Relaxed surfaces of PtTi2W3 (P4/mmm)

Miller indices refer to the conventional cell with roughly a = 3.2 Å, c = 9.4 Å. A slab's termination, or an adsorbate's site, needn't be the most stable one. Unless it was free, the lattice is the bulk crystal's, which may come from another functional.

A (001) slab (2 Pt, 4 Ti and 6 W atoms), relaxed in r2SCAN with the first 6 atoms held:
12
Lattice="3.1713 0 0 0 3.1713 0 0 0 31.9204" pbc="T T F"
W 1.586 1.586 12.057
W 0 0 13.629
Ti 1.586 1.586 15.176
Pt 0 0 16.745
Ti 1.586 1.586 18.314
W 0 0 19.861
Pt 0 0 7.57
Ti 1.586 1.586 8.89
W 0 0 10.505
W 1.586 1.586 21.422
W 0 0 23.027
Ti 1.586 1.586 24.491

A (001) slab (4 Pt, 8 Ti and 12 W atoms), relaxed in r2SCAN:
24
Lattice="3.1713 0 0 0 6.3425 0 0 0 33.4896" pbc="T T F"
Pt 0 0 7.572
Ti 1.586 1.574 8.943
Ti 1.586 4.769 8.943
W 0 0 10.495
W 0 3.171 10.472
W 1.586 1.585 12.062
W 1.586 4.758 12.062
W 0 0 13.635
W 0 3.171 13.634
Ti 1.586 1.581 15.176
Ti 1.586 4.761 15.176
Pt 0 0 16.743
Pt 0 3.171 16.747
Ti 1.586 1.59 18.314
Ti 1.586 4.752 18.314
W 0 0 19.856
W 0 3.171 19.854
W 1.586 1.586 21.427
W 1.586 4.756 21.427
W 0 0 23.017
W 0 3.171 22.994
Ti 1.586 1.597 24.547
Ti 1.586 4.745 24.547
Pt 0 3.171 25.917

A (110) slab (5 Pt, 10 Ti and 15 W atoms), relaxed in r2SCAN:
30
Lattice="4.4848 0 0 0 9.3748 0 0 0 23.7097" pbc="T T F"
Ti 2.242 1.616 7.341
Ti 2.242 7.759 7.341
Pt 0 0 7.481
W 0 3.191 7.451
W 2.242 4.687 7.489
W 0 6.184 7.451
Pt 2.242 0 9.584
Ti 0 1.561 9.596
W 2.242 3.103 9.611
W 0 4.687 9.63
W 2.242 6.272 9.611
Ti 0 7.814 9.596
Pt 0 0 11.855
Ti 2.242 1.559 11.855
W 0 3.101 11.855
W 2.242 4.687 11.855
W 0 6.274 11.855
Ti 2.242 7.816 11.855
Pt 2.242 0 14.125
Ti 0 1.561 14.114
W 2.242 3.103 14.099
W 0 4.687 14.08
W 2.242 6.272 14.099
Ti 0 7.814 14.114
Pt 0 0 16.228
W 2.242 4.687 16.221
W 0 3.191 16.258
W 0 6.184 16.258
Ti 2.242 1.616 16.369
Ti 2.242 7.759 16.369
